Relaxed point defects in CsAuSiS3 (C2/m)

Each is one defect in a periodic cell, named by the atoms that it adds and removes. Nearby atoms may have rearranged, and its site needn't be the most stable one. Unless it was free, the lattice is the bulk crystal's, which may come from another functional.

One S vacancy (Au8Cs8S23Si8, charge +2), relaxed in r2SCAN+rVV10:
47
Lattice="3.1835 7.1801 -7.2695 3.1835 -7.1801 -7.2695 -9.6896 0 -7.254" pbc="T T T"
S -0.426 1.805 -16.957
S -3.956 -3.599 -16.878
S -0.426 -1.815 -16.949
S -3.967 3.601 -16.874
Cs -3.679 0.006 -16.489
Si 0.465 -0.003 -16.534
S 2.644 0.008 -16.5
Au 0.021 -1.703 -14.652
Au 0.02 1.708 -14.658
Cs -3.089 -3.48 -13.006
Cs -3.094 3.466 -12.999
Cs 3.599 0.007 -12.687
S 0.431 -1.792 -12.395
S 0.422 1.814 -12.399
S -6.008 -5.368 -12.328
S -6.048 -1.738 -12.298
S -6.059 1.745 -12.312
S -6.004 5.376 -12.332
S -2.631 -0.004 -12.216
S -0.042 5.342 -12.147
Si -6.952 -3.565 -11.772
Si -0.512 0.009 -11.793
Si -6.95 3.574 -11.777
Si 3.62 -3.575 -10.112
Si 3.61 3.581 -10.118
Si -2.756 -0.001 -10.045
S 2.683 -5.385 -9.569
S 2.727 -1.752 -9.56
S -0.625 0.011 -9.637
S 2.712 1.758 -9.574
S 2.675 5.389 -9.571
S -3.656 -1.808 -9.441
S -3.666 1.798 -9.434
Cs -6.858 0.002 -9.159
Cs -0.282 -3.459 -8.873
Cs -0.287 3.48 -8.869
Au 3.176 -5.325 -7.32
Au 3.192 -1.791 -7.304
Au 3.176 1.797 -7.318
Au 3.171 5.334 -7.322
Au -3.368 -1.646 -7.171
Au -3.362 1.64 -7.165
Cs 0.371 0.004 -5.458
S 0.623 -3.588 -5.017
S 0.625 3.602 -5.011
S -3.191 1.85 -4.875
Si -3.393 0.007 -4.054

One S vacancy (Au8Cs8S23Si8, charge -2), loosely relaxed in r2SCAN+rVV10:
47
Lattice="3.1835 7.1801 -7.2695 3.1835 -7.1801 -7.2695 -9.6896 0 -7.254" pbc="T T T"
Si 0.36 -0.016 -17.37
S 2.471 -0.008 -16.881
S -3.98 -3.536 -16.802
S -0.563 -1.821 -16.814
S -0.554 1.796 -16.843
Cs -3.703 0.157 -16.395
S -4.067 3.643 -16.174
Au -0.067 -1.772 -14.57
Au -0.073 1.728 -14.589
Au -6.49 -1.707 -14.54
Cs -3.015 3.559 -12.852
Cs -3.099 -3.626 -12.8
Cs 3.606 0.093 -12.699
S -6.026 -1.848 -12.3
S 0.43 -1.825 -12.326
S -2.608 -0.038 -12.274
S 0.411 1.793 -12.338
Si -6.705 -4.019 -12.167
S -6.053 1.803 -12.199
S -6.025 5.453 -12.247
Si -0.498 -0.02 -11.779
Si -6.943 3.638 -11.693
Si 3.591 -3.592 -10.08
Si -2.813 -0.034 -10.108
Si 3.782 3.584 -9.88
S 2.744 -5.412 -9.563
S -3.726 -1.841 -9.553
S 2.719 -1.739 -9.566
S -0.699 -0.017 -9.615
S -3.727 1.778 -9.553
S 2.677 1.783 -9.456
S 2.638 5.362 -9.484
Cs -6.919 -0.065 -9.121
Cs -0.331 3.562 -9.107
Cs -0.274 -3.584 -8.915
Au -3.243 -1.768 -7.306
Au -3.259 1.731 -7.303
Au 2.962 -4.679 -7.176
Au 3.099 1.714 -7.191
Au 3.113 5.365 -7.231
Cs 0.397 -0.089 -5.3
S -2.774 -1.815 -5.055
S -2.783 1.806 -5.054
S -5.812 -0.024 -5.001
S 0.658 3.634 -4.99
S 0.745 -3.661 -4.774
Si -3.693 -0.005 -4.508

One S vacancy (Au8Cs8S23Si8, charge +1, atomic moments summing to 0.5 μB), relaxed in r2SCAN+rVV10:
47
Lattice="3.1835 7.1801 -7.2695 3.1835 -7.1801 -7.2695 -9.6896 0 -7.254" pbc="T T T"
S -3.958 -3.587 -16.916
S -0.396 -1.787 -16.927
S -0.396 1.807 -16.911
S -3.961 3.589 -16.917
Cs -3.633 0.004 -16.518
Si 0.545 0.008 -16.449
S 2.686 0.007 -16.409
Au -0.019 -1.734 -14.611
Au -0.016 1.753 -14.598
Cs -3.048 -3.51 -12.861
Cs -3.052 3.503 -12.862
Cs 3.529 0.001 -12.747
S -6.025 -5.386 -12.368
S -6.02 5.387 -12.363
S -6.054 -1.753 -12.341
S 0.37 -1.807 -12.346
S -6.059 1.755 -12.347
S 0.373 1.819 -12.333
S -2.664 0.001 -12.189
S -0.035 -5.332 -12.129
S -0.052 5.336 -12.131
Si -6.958 -3.579 -11.813
Si -0.545 0.005 -11.755
Si -6.955 3.582 -11.813
Si 3.619 -3.571 -10.154
Si 3.615 3.575 -10.155
Si -2.801 0.002 -10.017
S 2.7 -5.384 -9.61
S 2.722 -1.752 -9.599
S -0.67 0.004 -9.593
S 2.712 1.757 -9.604
S 2.7 5.388 -9.605
S -3.702 -1.801 -9.423
S -3.701 1.803 -9.418
Cs -6.856 0.002 -9.188
Cs -0.327 -3.495 -8.949
Cs -0.334 3.511 -8.948
Au 3.174 -5.335 -7.361
Au 3.193 1.807 -7.355
Au 3.175 5.336 -7.356
Au 3.197 -1.804 -7.348
Au -3.408 -1.629 -7.143
Au -3.402 1.631 -7.14
Cs 0.342 0.002 -5.544
S 0.618 -3.596 -5.056
S 0.623 3.602 -5.053
Si -2.989 0.001 -3.926

One S vacancy (Au8Cs8S23Si8, charge -1, atomic moments summing to 0.5 μB), loosely relaxed in r2SCAN+rVV10:
47
Lattice="3.1835 7.1801 -7.2695 3.1835 -7.1801 -7.2695 -9.6896 0 -7.254" pbc="T T T"
Si 0.346 -0.036 -17.391
S 2.452 -0.012 -16.878
S -0.592 1.775 -16.882
S -3.92 -3.576 -16.76
S -0.561 -1.846 -16.832
S -3.92 3.507 -16.719
Cs -3.665 0.026 -16.249
Au -0.083 -1.784 -14.582
Au -0.108 1.734 -14.627
Au -6.513 -1.663 -14.487
Au -6.519 5.301 -14.465
Au -6.607 -4.68 -14.249
Cs -3.03 3.577 -12.991
Cs -3.105 -3.595 -12.794
Cs 3.555 0.025 -12.696
S 0.391 1.797 -12.378
S 0.396 -1.823 -12.332
S -2.637 -0.01 -12.27
S -6.112 -1.714 -12.218
S -6.02 1.814 -12.225
S -6.045 5.448 -12.219
Si -6.859 -3.758 -12.095
Si -0.522 -0.008 -11.795
Si -6.933 3.62 -11.658
Si -2.814 -0.018 -10.099
Si 3.641 -3.612 -9.973
Si 3.743 3.538 -9.999
S -0.697 -0.001 -9.63
S -3.707 -1.84 -9.548
S 2.751 -1.755 -9.512
S 2.7 1.75 -9.481
S -3.733 1.785 -9.529
S 2.732 5.335 -9.461
S 2.796 -5.407 -9.332
Cs -0.344 3.571 -9.16
Cs -0.301 -3.59 -9.027
Cs -6.867 -0.085 -9.05
Au -3.223 -1.765 -7.301
Au -3.245 1.749 -7.281
Au 3.147 1.758 -7.22
Cs 0.346 -0.024 -5.283
S -2.772 -1.807 -5.046
S -5.814 -0.029 -5.021
S -2.788 1.817 -5.024
S 0.612 -3.642 -4.899
S 0.649 3.576 -4.883
Si -3.701 -0.002 -4.503

One Cs vacancy (Au8Cs7S24Si8, charge -1), relaxed in r2SCAN+rVV10:
47
Lattice="3.1835 7.1801 -7.2695 3.1835 -7.1801 -7.2695 -9.6896 0 -7.254" pbc="T T T"
Si 0.346 0 -17.342
S 2.475 -0.001 -16.857
S -3.985 -3.537 -16.839
S -0.547 -1.814 -16.794
S -0.538 1.818 -16.794
S -3.98 3.538 -16.839
Au -0.044 -1.739 -14.55
Au -0.045 1.744 -14.548
Cs -2.948 -3.541 -12.826
Cs -2.951 3.533 -12.825
Cs 3.689 -0.004 -12.356
S -5.979 -5.367 -12.315
S -6.05 -1.766 -12.272
S 0.439 -1.799 -12.298
S -6.05 1.765 -12.271
S 0.439 1.803 -12.297
S -5.98 5.366 -12.31
S -2.599 0 -12.232
Si -6.942 -3.595 -11.726
Si -0.487 0.001 -11.738
Si -6.944 3.592 -11.726
Si 3.602 -3.591 -10.082
Si -2.806 0 -10.077
Si 3.607 3.583 -10.078
S 2.71 -5.425 -9.551
S -0.7 0.002 -9.567
S -3.735 -1.81 -9.53
S 2.612 -1.832 -9.499
S -3.734 1.806 -9.522
S 2.617 1.822 -9.497
S 2.717 5.418 -9.549
Cs -0.405 -3.625 -9.06
Cs -6.838 0.001 -9.091
Cs -0.41 3.63 -9.086
Au 3.193 -5.321 -7.301
Au -3.252 -1.756 -7.282
Au 3.158 -1.844 -7.27
Au -3.249 1.756 -7.275
Au 3.155 1.838 -7.268
Au 3.196 5.315 -7.297
Cs 0.326 -0.004 -5.481
S 0.634 -3.611 -4.978
S -2.771 -1.806 -5.034
S -5.802 -0.003 -4.98
S -2.77 1.81 -5.027
S 0.632 3.601 -4.981
Si -3.699 0.001 -4.474

One Si vacancy (Au8Cs8S24Si7, charge -4), loosely relaxed in r2SCAN+rVV10:
47
Lattice="3.1835 7.1801 -7.2695 3.1835 -7.1801 -7.2695 -9.6896 0 -7.254" pbc="T T T"
S 2.553 -0.02 -16.912
S -3.999 -3.514 -16.751
S -3.985 3.558 -16.769
S -0.852 -2.197 -16.706
S -0.809 2.178 -16.675
Cs -3.303 0.024 -16.248
Au -0.199 -2.014 -14.558
Au -6.515 -5.351 -14.499
Au -0.173 1.999 -14.522
Au -6.506 5.355 -14.485
Au -6.519 1.884 -14.439
Cs 3.191 -0.012 -13.529
Cs -2.885 -3.751 -12.516
Cs -2.878 3.744 -12.519
S -6.03 -5.411 -12.25
S 0.48 -1.837 -12.32
S -2.504 -0.003 -12.265
S 0.493 1.817 -12.283
S -6.046 -1.8 -12.214
S -6.026 1.833 -12.187
S -6.02 5.442 -12.238
Si -0.391 -0.013 -11.771
Si -6.947 -3.623 -11.651
Si -6.936 3.654 -11.629
Si -2.69 -0.007 -10.082
Si 3.585 -3.587 -10.018
Si 3.599 3.586 -10.013
S -3.601 -1.817 -9.568
S -0.573 -0.029 -9.594
S -3.566 1.818 -9.561
S 2.695 -5.422 -9.498
S 2.7 5.409 -9.483
S 2.601 -1.82 -9.443
S 2.653 1.803 -9.425
Cs -0.556 -3.755 -9.261
Cs -0.54 3.728 -9.249
Cs -6.585 0.026 -8.868
Au -3.14 -1.84 -7.293
Au -3.13 1.826 -7.283
Au 3.137 -1.868 -7.208
S -5.666 -0.002 -5.509
Cs 0.22 -0.003 -5.416
S -2.731 -1.796 -5.026
S -2.73 1.778 -5.015
S 0.63 -3.634 -4.911
S 0.644 3.633 -4.912
Si -3.846 -0.011 -4.453

One Si vacancy (Au8Cs8S24Si7, charge -3, atomic moments summing to 0.7 μB), relaxed in r2SCAN+rVV10:
47
Lattice="3.1835 7.1801 -7.2695 3.1835 -7.1801 -7.2695 -9.6896 0 -7.254" pbc="T T T"
S 2.731 -0.002 -16.879
S -3.962 -3.546 -16.789
S -3.952 3.57 -16.791
S -0.676 -1.678 -16.735
S -0.665 1.605 -16.739
Cs -3.601 -0.002 -16.329
Au -0.151 -1.713 -14.554
Au -0.151 1.671 -14.557
Au -6.49 -5.317 -14.5
Au -6.495 5.328 -14.5
Cs 3.251 -0.001 -13.437
Cs -2.836 -3.737 -12.572
Cs -2.845 3.74 -12.557
S -5.996 -5.391 -12.255
S 0.422 -1.812 -12.284
S 0.415 1.81 -12.285
S -6.012 5.427 -12.254
S -6.033 -1.779 -12.226
S -2.586 -0.01 -12.226
S -6.032 1.814 -12.229
Si -6.931 -3.605 -11.684
Si -0.469 -0.004 -11.726
Si -6.939 3.634 -11.68
Si -2.792 -0.009 -10.063
Si 3.616 -3.573 -10.03
Si 3.627 3.567 -10.033
S -0.688 -0.006 -9.55
S 2.719 -5.392 -9.496
S -3.698 -1.828 -9.525
S 2.653 -1.794 -9.463
S -3.691 1.81 -9.525
S 2.677 1.78 -9.473
S 2.72 5.379 -9.496
Cs -0.55 -3.758 -9.215
Cs -0.538 3.749 -9.213
Cs -6.687 0.012 -8.788
Au -3.179 -1.798 -7.27
Au -3.172 1.796 -7.27
Au 3.158 -1.845 -7.219
Au 3.164 1.858 -7.224
S -5.644 0.005 -5.434
Cs 0.24 0 -5.383
S -2.714 -1.793 -5.022
S -2.709 1.794 -5.02
S 0.649 -3.634 -4.931
S 0.64 3.636 -4.928
Si -3.803 0.001 -4.415

One interstitial S atom (Au8Cs8S25Si8, charge -2), relaxed in r2SCAN+rVV10:
49
Lattice="3.1835 7.1801 -7.2695 3.1835 -7.1801 -7.2695 -9.6896 0 -7.254" pbc="T T T"
Si 0.409 -0.059 -17.365
S 2.518 -0.037 -16.88
S -0.458 -1.889 -16.811
S -0.549 1.727 -16.817
S -3.814 -3.645 -16.646
Cs -3.626 0.087 -16.336
S -3.971 3.549 -16.125
Au -6.399 -5.667 -14.619
Au 0.001 -1.796 -14.574
Au -6.358 -1.573 -14.61
Au -0.071 1.705 -14.563
Au -6.458 1.562 -14.182
Au -6.473 5.531 -14.172
Cs -3.351 -3.643 -12.89
Cs 3.474 0.128 -12.771
Cs -2.929 3.545 -12.805
S -6.362 -5.366 -12.304
S -6.33 -1.877 -12.286
S 0.467 -1.825 -12.338
S -2.63 -0.105 -12.261
S 0.351 1.774 -12.298
S -5.811 1.709 -11.993
S -5.822 5.403 -11.982
Si -0.521 -0.057 -11.77
S 3.455 3.558 -11.588
Si -6.719 3.55 -11.537
Si -2.812 -0.065 -10.089
Si 3.797 -3.626 -10.037
S 2.963 -5.521 -9.658
Cs -0.664 -3.656 -9.679
S 3.014 -1.711 -9.658
S -0.699 -0.089 -9.61
S -3.775 -1.849 -9.547
S -3.671 1.765 -9.521
Si 3.75 3.546 -9.473
Cs -6.849 -0.167 -9.081
S 2.656 1.723 -9.127
Cs -0.321 3.529 -9.098
S 2.643 5.36 -9.114
Au -3.261 -1.821 -7.302
Au -3.176 1.68 -7.292
S 1.129 -3.559 -7.18
Cs 0.305 -0.209 -5.547
Si 2.119 -3.609 -5.366
S -2.67 1.712 -5.064
S -2.808 -1.885 -5.043
S -5.777 0.002 -4.994
S 0.908 3.545 -4.932
Si -3.666 -0.053 -4.504

One interstitial S atom (Au8Cs8S25Si8, charge -1, atomic moments summing to 0.7 μB), loosely relaxed in r2SCAN+rVV10:
49
Lattice="3.1835 7.1801 -7.2695 3.1835 -7.1801 -7.2695 -9.6896 0 -7.254" pbc="T T T"
Si 0.387 -0.07 -17.367
S 2.5 -0.062 -16.887
S -0.502 -1.885 -16.803
S -0.543 1.735 -16.825
S -3.855 -3.656 -16.647
Cs -3.567 0.059 -16.335
S -3.954 3.52 -16.29
Au -6.415 -5.672 -14.574
Au -0.018 -1.807 -14.569
Au -0.061 1.698 -14.571
Au -6.461 1.532 -14.228
Au -6.482 5.456 -14.218
Cs -2.938 3.535 -12.877
Cs -3.198 -3.654 -12.84
Cs 3.47 0.021 -12.712
S -6.304 -5.354 -12.27
S 0.456 -1.849 -12.331
S -2.617 -0.086 -12.275
S 0.382 1.76 -12.309
S -6.245 -1.779 -12.237
S -5.864 1.704 -12.017
S -5.865 5.391 -12.012
Si -0.507 -0.066 -11.774
S 3.475 3.536 -11.691
Si -6.765 3.548 -11.543
Si -2.811 -0.061 -10.103
Si 3.761 -3.659 -10.025
S 2.951 -1.73 -9.656
S 2.88 -5.523 -9.598
Cs -0.631 -3.672 -9.622
S -3.751 -1.863 -9.565
S -0.7 -0.076 -9.612
S -3.696 1.757 -9.537
Si 3.742 3.499 -9.548
S 2.669 1.671 -9.185
S 2.65 5.305 -9.171
Cs -0.375 3.517 -9.138
Cs -6.815 -0.17 -9.018
Au -3.253 -1.82 -7.316
Au 3.211 -1.502 -7.337
Au -3.217 1.684 -7.302
S 1.434 -3.212 -7.132
Cs 0.235 -0.112 -5.387
Si 2.259 -3.554 -5.188
S -2.81 -1.88 -5.056
S -2.741 1.736 -5.064
S -5.805 -0.035 -4.999
S 0.847 3.539 -4.912
Si -3.693 -0.057 -4.512

One interstitial Cs atom (Au8Cs9S24Si8, charge +1), relaxed in r2SCAN+rVV10:
49
Lattice="3.1835 7.1801 -7.2695 3.1835 -7.1801 -7.2695 -9.6896 0 -7.254" pbc="T T T"
Si 0.362 0.035 -17.494
S 2.477 -0.003 -17.026
S -0.554 -1.767 -16.926
S -0.549 1.844 -16.893
S -4.036 -3.512 -16.63
S -3.803 3.555 -16.571
Cs -3.525 0.029 -15.954
Au 0.042 -1.604 -14.723
Au -0.135 1.857 -14.638
Au -6.329 -5.567 -14.332
Au -6.489 1.847 -14.258
Au -6.516 5.384 -14.297
Cs -3.038 -3.648 -13.253
Cs -2.966 3.638 -12.772
S 0.668 -1.572 -12.528
S 0.387 1.971 -12.379
S -2.537 -0.047 -12.348
S -5.882 -1.856 -12.152
S -5.974 -5.484 -12.064
S -6.05 5.385 -12.058
S -6.012 1.768 -12.024
Si -0.429 0.108 -11.87
Cs 3.738 -0.188 -11.827
Si -6.801 -3.626 -11.481
Si -6.964 3.57 -11.524
Cs -0.85 -3.378 -10.235
Si -2.762 0.061 -10.175
Si 3.559 -3.749 -9.881
S -0.641 0.046 -9.709
Si 3.753 3.578 -9.745
S -3.733 -1.715 -9.59
S -3.644 1.888 -9.641
S 2.887 -5.669 -9.359
S 2.362 -2.128 -9.251
S 2.794 5.383 -9.301
S 2.771 1.784 -9.247
Cs -0.333 3.635 -9.119
Cs -6.708 -0.014 -8.943
Cs 0.069 -4.995 -7.361
Au -3.178 -1.752 -7.366
Au -3.112 1.739 -7.419
Au 3.094 -2.059 -7.074
Cs 0.418 -0.068 -5.342
S -2.608 1.741 -5.189
S -2.741 -1.84 -5.109
S -5.763 0.078 -5.124
S 0.613 3.503 -4.768
S 0.765 -3.544 -4.616
Si -3.644 -0.008 -4.639

One interstitial Si atom (Au8Cs8S24Si9, charge +3, atomic moments summing to 0.6 μB), loosely relaxed in r2SCAN+rVV10:
49
Lattice="3.1835 7.1801 -7.2695 3.1835 -7.1801 -7.2695 -9.6896 0 -7.254" pbc="T T T"
Si 0.369 -0.087 -17.354
S -0.505 1.794 -16.95
S -3.936 -3.607 -16.828
S -0.596 -1.841 -16.753
S 2.494 -0.138 -16.807
S -3.9 3.589 -16.766
Cs -3.64 -0.064 -16.248
Au -0.017 1.881 -14.725
Au -0.086 -1.656 -14.522
Au -6.507 5.371 -14.491
Cs -2.904 -3.625 -12.888
Cs 3.631 -0.085 -12.756
Cs -3.01 3.549 -12.756
S 0.562 1.742 -12.52
S -6.16 -5.478 -12.26
S -6.195 -1.772 -12.273
S 0.526 -1.773 -12.308
S -2.506 0.066 -12.253
S -6.051 1.752 -12.33
S -5.995 5.391 -12.259
Si -0.466 -0.068 -11.666
Si -6.932 3.579 -11.721
Si -6.76 -3.632 -11.613
Si 1.394 3.474 -11.421
Si 3.643 -3.587 -10.052
Si -2.77 0.063 -10.073
Si 3.694 3.681 -9.953
S -3.637 -1.816 -9.654
S -0.633 0.118 -9.559
S 2.7 1.845 -9.566
S 2.719 -5.402 -9.516
S 2.731 -1.76 -9.53
S -3.73 1.821 -9.49
S 2.729 5.474 -9.487
Cs -0.305 -3.608 -9.174
Cs -6.796 0.052 -8.991
Cs -0.465 3.604 -8.324
Au -3.213 -1.954 -7.418
Au 3.149 -5.335 -7.268
Au 3.139 -1.872 -7.282
Au -3.238 1.58 -7.256
Au 3.072 1.868 -7.297
Cs 0.384 0.032 -5.48
S -2.853 -1.993 -5.155
S -5.717 -0.129 -4.988
S -2.654 1.633 -5.035
S 0.335 -3.519 -4.888
S 0.648 3.586 -4.947
Si -3.673 -0.054 -4.382

One interstitial Au atom (Au9Cs8S24Si8, charge +1), relaxed in r2SCAN+rVV10:
49
Lattice="3.1835 7.1801 -7.2695 3.1835 -7.1801 -7.2695 -9.6896 0 -7.254" pbc="T T T"
Si 0.272 -0.076 -17.326
S -3.999 -3.591 -16.794
S -0.613 -1.888 -16.76
S 2.394 -0.034 -16.818
S -0.654 1.741 -16.809
S -4.01 3.591 -16.81
Cs -3.712 -0.027 -16.273
Au -0.034 1.446 -14.618
Au -0.178 -1.846 -14.498
Au -6.513 5.309 -14.501
Cs -3.092 3.579 -12.989
Cs -3.049 -3.593 -12.74
Cs 3.7 -0.083 -12.644
S 0.697 1.367 -12.435
S -6.05 -5.395 -12.265
S -6.056 -1.778 -12.259
S -6.015 1.789 -12.256
S -6.006 5.39 -12.251
S 0.279 -1.956 -12.234
S -2.656 0.094 -12.234
Au 0.373 3.601 -12.182
Si -6.972 -3.589 -11.705
Si -0.612 -0.159 -11.671
Si -6.942 3.591 -11.682
Si -2.916 0.068 -10.056
Si 3.568 3.589 -10.053
Si 3.58 -3.591 -10.044
S 2.649 -5.4 -9.507
S -3.841 -1.751 -9.543
S 2.653 -1.783 -9.502
S -0.794 0.038 -9.547
S 2.641 1.783 -9.494
S -3.799 1.879 -9.488
S 2.64 5.391 -9.487
Cs -0.443 -3.586 -8.952
Cs -6.895 0.028 -8.993
Cs -0.389 3.592 -8.645
Au -3.222 -1.445 -7.353
Au 3.151 -5.315 -7.261
Au 3.152 -1.864 -7.256
Au 3.178 1.866 -7.255
Au -3.363 1.85 -7.226
Cs 0.522 0.08 -5.364
S -2.478 -1.348 -5.175
S 0.601 -3.592 -4.952
S -5.836 -0.105 -4.964
S -2.906 1.969 -4.962
S 0.638 3.592 -4.942
Si -3.793 0.167 -4.401

S in place of one Cs atom (Au8Cs7S25Si8, charge +1), loosely relaxed in r2SCAN+rVV10:
48
Lattice="3.1835 7.1801 -7.2695 3.1835 -7.1801 -7.2695 -9.6896 0 -7.254" pbc="T T T"
Si 0.328 0.006 -17.322
S 2.473 0.012 -16.867
S -3.9 -3.391 -16.796
S -3.874 3.318 -16.803
S -0.549 -1.807 -16.739
S -0.556 1.813 -16.739
Au -6.431 -5.095 -14.553
Au -0.009 -1.722 -14.5
Au -0.012 1.719 -14.499
Au -6.407 5.038 -14.533
Au -6.538 -1.788 -14.381
Au -6.53 1.73 -14.384
Cs 3.513 -0.031 -13.429
Cs -2.86 -3.504 -12.837
Cs -2.853 3.496 -12.832
S -5.803 -5.445 -12.374
S -5.813 5.387 -12.343
S 0.516 -1.793 -12.246
S -2.541 0.001 -12.216
S 0.527 1.787 -12.249
S -6.079 -1.82 -12.135
S -6.087 1.759 -12.136
Si -6.817 -3.754 -11.711
Si -0.438 -0.001 -11.694
Si -6.829 3.688 -11.702
Si 3.763 -3.447 -10.122
Si -2.799 0.007 -10.065
Si 3.787 3.389 -10.117
S 4.103 -0.027 -9.962
S 2.555 -5.006 -9.484
S -3.749 -1.79 -9.513
S -0.689 0.004 -9.523
S -3.741 1.81 -9.521
S 2.6 4.961 -9.471
S 2.774 -1.565 -9.386
S 2.777 1.518 -9.388
Cs -0.615 -3.55 -9.184
Cs -0.601 3.569 -9.206
Cs -6.777 -0.01 -8.818
Au -3.26 -1.721 -7.266
Au -3.252 1.744 -7.273
Cs 0.266 -0.021 -5.341
S 0.741 -3.867 -4.959
S -2.773 -1.805 -5.02
S -5.814 0 -4.959
S -2.773 1.818 -5.026
S 0.733 3.804 -4.964
Si -3.709 0.007 -4.488

S in place of one Cs atom (Au8Cs7S25Si8, charge -1), loosely relaxed in r2SCAN+rVV10:
48
Lattice="3.1835 7.1801 -7.2695 3.1835 -7.1801 -7.2695 -9.6896 0 -7.254" pbc="T T T"
Si 0.337 0.051 -17.349
S -3.776 -3.857 -16.86
S -4.738 -0.555 -16.886
S 2.469 0.064 -16.861
S -0.576 -1.736 -16.756
S -0.53 1.887 -16.835
S -4.122 3.365 -16.77
Au -0.038 1.772 -14.588
Au -0.048 -1.679 -14.516
Au -6.443 5.223 -14.526
Au -6.487 -1.889 -14.369
Cs -3.01 -3.507 -12.902
Cs -2.902 3.481 -12.945
Cs 3.641 0.005 -12.68
S -5.969 1.655 -12.397
S -6.02 -5.415 -12.297
S 0.46 -1.77 -12.261
S 0.42 1.828 -12.333
S -5.806 5.263 -12.318
S -2.598 -0.007 -12.235
S -6.137 -1.832 -12.092
Si -6.775 3.491 -11.759
Si -0.489 0.031 -11.737
Si -7.023 -3.692 -11.638
Si 3.848 -3.624 -10.057
Si -2.808 0.013 -10.082
Si 3.476 3.532 -10.058
S -0.702 0.056 -9.566
S 2.616 -5.222 -9.51
S -3.712 -1.802 -9.51
S -3.764 1.805 -9.542
S 2.327 1.868 -9.526
S 2.69 5.415 -9.503
S 3.244 -1.612 -9.39
Cs -0.431 -3.521 -9.111
Cs -0.517 3.702 -9.097
Cs -6.846 -0.147 -8.973
Au 3.168 -5.188 -7.274
Au -3.228 -1.714 -7.263
Au -3.275 1.773 -7.293
Au 3.069 1.775 -7.35
Cs 0.348 0.008 -5.391
S 0.574 -3.644 -4.954
S -2.756 -1.764 -5.014
S -5.799 0.011 -4.985
S -2.776 1.85 -5.05
S 0.783 3.636 -4.936
Si -3.698 0.042 -4.479

S in place of one Cs atom (Au8Cs7S25Si8, charge -3), loosely relaxed in r2SCAN+rVV10:
48
Lattice="3.1835 7.1801 -7.2695 3.1835 -7.1801 -7.2695 -9.6896 0 -7.254" pbc="T T T"
Cs -4.817 -0.019 -18.141
Si 0.365 -0.026 -17.41
S -4.12 3.415 -17.005
S -3.96 -3.485 -16.931
S -0.508 -1.848 -16.91
S -0.472 1.815 -16.888
S 2.479 -0.024 -16.84
S -3.24 -0.016 -15.137
Au -5.338 -0.951 -14.888
Au -0.251 -1.628 -14.613
Au -0.171 1.646 -14.601
Cs -3.182 3.069 -13.504
Cs -3.084 -3.28 -13.227
S -5.856 -5.2 -12.5
S -5.804 5.172 -12.522
S -6.3 -1.679 -12.382
S 0.191 -1.785 -12.337
S -6.305 1.682 -12.333
S 0.141 1.795 -12.317
S -2.872 -0.044 -12.039
Si -7.019 -3.526 -11.903
Si -7.014 3.585 -11.817
Si -0.738 -0.012 -11.712
Si 3.477 3.527 -10.243
Si 3.582 -3.534 -10.019
Si -2.934 -0.047 -9.909
S 2.788 -5.472 -9.703
S 2.665 5.396 -9.695
S 2.365 1.87 -9.58
S -0.8 -0.013 -9.508
S -3.842 -1.884 -9.389
S -3.892 1.759 -9.376
Cs -6.94 -0.097 -9.252
Cs -0.495 -3.686 -9.201
Cs -0.586 3.655 -9.106
S 2.555 -2.027 -9.028
Au 3.265 -5.352 -7.452
Au 3.22 5.205 -7.464
Au 3.036 1.754 -7.373
Au -3.302 -1.887 -7.166
Au -3.303 1.765 -7.166
Cs 0.31 -0.119 -5.761
S 0.544 -3.811 -5.128
S -2.721 -1.855 -4.954
S -5.713 -0.008 -5.037
S -2.665 1.768 -4.968
S 0.57 3.888 -4.943
Si -3.64 -0.029 -4.445

S in place of one Cs atom (Au8Cs7S25Si8, charge -2, atomic moments summing to 0.7 μB), loosely relaxed in r2SCAN+rVV10:
48
Lattice="3.1835 7.1801 -7.2695 3.1835 -7.1801 -7.2695 -9.6896 0 -7.254" pbc="T T T"
Si 0.31 -0.029 -17.401
S -4.087 3.413 -17.026
S -3.971 -3.483 -16.906
S 2.43 -0.024 -16.88
S -0.557 1.801 -16.871
S -0.58 -1.833 -16.836
S -3.479 0.018 -15.012
Au -5.447 -1.076 -14.788
Au -0.138 -1.692 -14.568
Au -0.14 1.671 -14.601
Cs -3.109 3.248 -13.322
Cs -3.018 -3.405 -13.074
S -5.88 -5.259 -12.51
S -5.845 5.213 -12.496
S -6.279 -1.709 -12.404
S 0.348 -1.798 -12.305
S -6.263 1.707 -12.318
S 0.281 1.798 -12.335
S -2.709 -0.046 -12.128
Si -7.022 -3.574 -11.928
Si -7.011 3.595 -11.797
Si -0.581 -0.013 -11.724
Cs 4.69 -0.041 -11.009
Si 3.499 3.553 -10.235
Si 3.579 -3.578 -10.014
Si -2.864 -0.035 -9.991
S 2.764 -5.5 -9.715
S 2.701 5.425 -9.7
S -3.788 -1.861 -9.487
S -0.744 -0.01 -9.533
S -3.818 1.775 -9.491
S 2.368 1.915 -9.543
Cs -0.499 -3.709 -9.161
Cs -6.891 -0.078 -9.242
Cs -0.571 3.677 -9.133
S 2.535 -2.073 -9.002
Au 3.238 -5.409 -7.462
Au 3.216 5.248 -7.453
Au -3.317 1.758 -7.253
Au 3.016 1.837 -7.338
Au -3.301 -1.833 -7.247
Cs 0.279 -0.071 -5.71
S 0.539 -3.809 -5.124
S -2.779 -1.839 -5.017
S -5.81 -0.045 -5.034
S -2.783 1.784 -5.025
S 0.566 3.85 -4.93
Si -3.72 -0.03 -4.49
